Relaxed crystal structures

CsSrF3 (Pm-3m), relaxed in r2SCAN0:
{"group": "Pm-3m", "cell": {"a": 4.745}, "sites": [["Cs", "1a", 0, 0, 0], ["Sr", "1b", 0.5, 0.5, 0.5], ["F", "3c", 0, 0.5, 0.5]]}

RbCaF3 (Pm-3m), relaxed in r2SCAN0:
{"group": "Pm-3m", "cell": {"a": 4.438}, "sites": [["Rb", "1a", 0, 0, 0], ["Ca", "1b", 0.5, 0.5, 0.5], ["F", "3c", 0, 0.5, 0.5]]}

LiSrF3 (Pm-3m), relaxed in r2SCAN0:
{"group": "Pm-3m", "cell": {"a": 3.791}, "sites": [["Sr", "1a", 0, 0, 0], ["Li", "1b", 0.5, 0.5, 0.5], ["F", "3c", 0, 0.5, 0.5]]}

RbBeF3 (Pm-3m), relaxed in r2SCAN0:
{"group": "Pm-3m", "cell": {"a": 3.782}, "sites": [["Rb", "1a", 0, 0, 0], ["Be", "1b", 0.5, 0.5, 0.5], ["F", "3c", 0, 0.5, 0.5]]}
